Relaxed structures: SiSbSe3

One point defect at a time was put into a sheet of SiSbSe3: Se-on-Si antisite; Se vacancy; Sb vacancy. The perfect cell has 30 atoms. Its lattice was held, and the atoms relaxed.

A sheet of SiSbSe3, relaxed in r2SCAN:
30
Lattice="10.0874 5.824 0 -10.0874 5.824 0 0 0 16.7428" pbc="T T F"
Se 1.09 1.995 6.533
Se -2.18 3.883 6.533
Se 4.545 3.883 6.533
Se -5.635 5.77 6.533
Se 1.09 5.77 6.533
Se 7.815 5.77 6.533
Se -2.273 7.819 6.533
Se 4.452 7.819 6.533
Se 1.183 9.707 6.533
Si -6.725 3.883 7.23
Si 0 3.883 7.23
Si 6.725 3.883 7.23
Sb 0 0 8.371
Sb -3.362 1.941 8.371
Sb 3.362 1.941 8.371
Sb -3.362 5.824 8.371
Sb 3.362 5.824 8.371
Sb 0 7.765 8.371
Si -6.725 3.883 9.513
Si 0 3.883 9.513
Si 6.725 3.883 9.513
Se -1.09 1.995 10.21
Se -4.545 3.883 10.21
Se 2.18 3.883 10.21
Se -7.815 5.77 10.21
Se -1.09 5.77 10.21
Se 5.635 5.77 10.21
Se -4.452 7.819 10.21
Se 2.273 7.819 10.21
Se -1.183 9.707 10.21

A sheet of SiSbSe3, relaxed in PBEsol:
30
Lattice="9.9869 5.7659 0 -9.9869 5.7659 0 0 0 16.7428" pbc="T T F"
Se 1.091 1.955 6.53
Se -2.181 3.844 6.53
Se 4.476 3.844 6.53
Se -5.567 5.733 6.53
Se 1.091 5.733 6.53
Se 7.749 5.733 6.53
Se -2.238 7.721 6.53
Se 4.42 7.721 6.53
Se 1.147 9.61 6.53
Si -6.658 3.844 7.232
Si 0 3.844 7.232
Si 6.658 3.844 7.232
Sb 0 0 8.371
Sb -3.329 1.922 8.371
Sb 3.329 1.922 8.371
Sb -3.329 5.766 8.371
Sb 3.329 5.766 8.371
Sb 0 7.688 8.371
Si -6.658 3.844 9.511
Si 0 3.844 9.511
Si 6.658 3.844 9.511
Se -1.091 1.955 10.213
Se -4.476 3.844 10.213
Se 2.181 3.844 10.213
Se -7.749 5.733 10.213
Se -1.091 5.733 10.213
Se 5.567 5.733 10.213
Se -4.42 7.721 10.213
Se 2.238 7.721 10.213
Se -1.147 9.61 10.213

A neutral Se-on-Si antisite in a sheet of SiSbSe3, 30-atom cell, relaxed in r2SCAN:
30
Lattice="10.0874 5.824 0 -10.0874 5.824 0 0 0 16.7428" pbc="T T F"
Se -5.64 5.762 6.522
Se 4.448 7.827 6.522
Se 1.192 9.707 6.522
Se 1.283 1.661 6.601
Se -2.566 3.883 6.601
Se 4.558 3.883 6.589
Se 7.809 5.759 6.589
Se 1.283 6.105 6.601
Se -2.279 7.83 6.589
Se 0 3.883 6.799
Si -6.725 3.883 7.25
Si 6.725 3.883 7.342
Sb -3.434 5.841 8.4
Sb 3.413 5.877 8.4
Sb -6.674 7.712 8.4
Sb 6.654 7.748 8.4
Sb 0.021 7.836 8.4
Sb 0.021 11.578 8.4
Si 0 3.883 9.214
Si -6.725 3.883 9.54
Si 6.725 3.883 9.638
Se -1.054 2.057 10.016
Se 2.108 3.883 10.016
Se -1.054 5.708 10.016
Se -4.554 3.883 10.248
Se -7.811 5.763 10.248
Se 2.277 7.826 10.248
Se 5.642 5.759 10.344
Se -4.446 7.831 10.344
Se -1.196 9.707 10.344

A neutral Se-on-Si antisite in a sheet of SiSbSe3, 30-atom cell, relaxed in PBEsol:
30
Lattice="9.9869 5.7659 0 -9.9869 5.7659 0 0 0 16.7428" pbc="T T F"
Se -5.572 5.725 6.513
Se 4.415 7.729 6.513
Se 1.157 9.61 6.513
Se 1.282 1.623 6.594
Se -2.564 3.844 6.594
Se 4.49 3.844 6.592
Se 7.742 5.721 6.592
Se 1.282 6.065 6.594
Se -2.245 7.733 6.592
Se 0 3.844 6.783
Si -6.658 3.844 7.248
Si 6.658 3.844 7.349
Sb -3.401 5.786 8.405
Sb 3.383 5.818 8.405
Sb -6.604 7.636 8.405
Sb 6.586 7.667 8.405
Sb 0.018 7.76 8.405
Sb 0.018 11.46 8.405
Si 0 3.844 9.182
Si -6.658 3.844 9.535
Si 6.658 3.844 9.642
Se -1.051 2.024 10.02
Se 2.102 3.844 10.02
Se -1.051 5.664 10.02
Se -4.486 3.844 10.253
Se -7.744 5.725 10.253
Se 2.243 7.729 10.253
Se 5.574 5.722 10.351
Se -4.413 7.732 10.351
Se -1.16 9.61 10.351

A neutral Se vacancy in a sheet of SiSbSe3, 30-atom cell, relaxed in r2SCAN:
29
Lattice="10.0874 5.824 0 -10.0874 5.824 0 0 0 16.7428" pbc="T T F"
Se -5.65 5.791 6.549
Se -2.274 7.821 6.464
Se 1.173 9.73 6.549
Se 4.533 3.835 6.58
Se -2.135 3.882 6.611
Se 1.068 5.731 6.611
Se 7.862 5.757 6.58
Se 4.445 7.831 6.568
Si 0.165 3.597 7.093
Si -6.738 3.904 7.241
Si -3.359 9.7 7.209
Sb -3.306 5.758 8.252
Sb 0.029 7.684 8.252
Sb -3.382 1.974 8.416
Sb 3.344 5.857 8.416
Sb 3.389 1.98 8.489
Sb 10.041 5.821 8.489
Si 0.025 3.839 9.381
Si -6.724 3.882 9.524
Si 6.669 3.98 9.489
Se -1.074 5.743 10.07
Se -1.106 2.018 10.249
Se -4.528 3.89 10.195
Se 2.168 3.908 10.249
Se 5.598 5.835 10.249
Se 2.258 7.808 10.195
Se -4.577 7.92 10.182
Se -1.208 9.865 10.182
Se -7.796 5.738 10.314

A neutral Se vacancy in a sheet of SiSbSe3, 30-atom cell, relaxed in PBEsol:
29
Lattice="9.9869 5.7659 0 -9.9869 5.7659 0 0 0 16.7428" pbc="T T F"
Se -5.593 5.771 6.548
Se -2.245 7.733 6.47
Se 1.127 9.651 6.548
Se -2.073 3.779 6.635
Se 4.452 3.833 6.561
Se 1.093 5.607 6.635
Se 7.77 5.748 6.561
Se 4.406 7.744 6.559
Si 0.2 3.498 7.189
Si 6.655 3.849 7.197
Si -6.674 3.872 7.236
Sb -3.289 5.715 8.283
Sb 0.024 7.628 8.283
Sb -0.013 0.059 8.42
Sb -3.338 1.942 8.417
Sb 3.285 1.963 8.42
Sb 3.316 5.783 8.417
Si 0.022 3.807 9.448
Si -6.668 3.861 9.514
Si 6.613 3.922 9.473
Se -1.084 5.721 10.111
Se -4.529 7.778 10.11
Se -1.142 9.733 10.11
Se -4.477 3.879 10.203
Se 2.208 7.739 10.203
Se -1.114 1.965 10.274
Se 2.184 3.869 10.274
Se -7.751 5.738 10.269
Se 5.553 5.758 10.28

A neutral Sb vacancy in a sheet of SiSbSe3, 30-atom cell, relaxed in r2SCAN:
29
Lattice="10.0874 5.824 0 -10.0874 5.824 0 0 0 16.7428" pbc="T T F"
Se 4.519 3.933 6.524
Se 1.147 5.768 6.524
Se 4.422 7.771 6.524
Se 1.083 1.92 6.599
Se -2.115 3.826 6.586
Se -5.716 5.743 6.586
Se 7.883 5.802 6.599
Se -2.256 7.903 6.586
Se 1.121 9.75 6.599
Si 0.087 3.858 7.222
Si 6.702 3.97 7.222
Si 3.298 9.643 7.222
Sb 3.362 5.824 8.181
Sb -3.078 1.777 8.371
Sb 3.078 1.777 8.371
Sb 0 8.094 8.371
Sb -3.362 5.824 8.561
Si -0.087 3.858 9.521
Si -6.702 3.97 9.521
Si -3.298 9.643 9.521
Se -1.083 1.92 10.144
Se -7.883 5.802 10.144
Se -1.121 9.75 10.144
Se 2.115 3.826 10.157
Se -4.519 3.933 10.218
Se 5.716 5.743 10.157
Se -1.147 5.768 10.218
Se -4.422 7.771 10.218
Se 2.256 7.903 10.157

A neutral Sb vacancy in a sheet of SiSbSe3, 30-atom cell, relaxed in PBEsol:
29
Lattice="9.9869 5.7659 0 -9.9869 5.7659 0 0 0 16.7428" pbc="T T F"
Se 4.427 3.849 6.55
Se 1.12 5.774 6.55
Se 4.44 7.675 6.55
Se 1.061 1.893 6.592
Se -2.13 3.81 6.593
Se -5.622 5.706 6.593
Se 7.817 5.738 6.592
Se -2.235 7.782 6.593
Se 1.109 9.667 6.592
Si 0.088 3.837 7.224
Si 6.62 3.924 7.224
Si 3.279 9.537 7.224
Sb 3.329 5.766 8.258
Sb -3.085 1.781 8.372
Sb 3.085 1.781 8.372
Sb 0 7.97 8.372
Sb -3.329 5.766 8.485
Si -0.088 3.837 9.518
Si -6.62 3.924 9.518
Si -3.279 9.537 9.518
Se -1.06 1.893 10.15
Se -4.427 3.849 10.193
Se 2.131 3.811 10.15
Se -7.818 5.737 10.15
Se 5.622 5.706 10.15
Se -1.12 5.773 10.193
Se -4.44 7.675 10.193
Se 2.235 7.781 10.15
Se -1.109 9.667 10.15
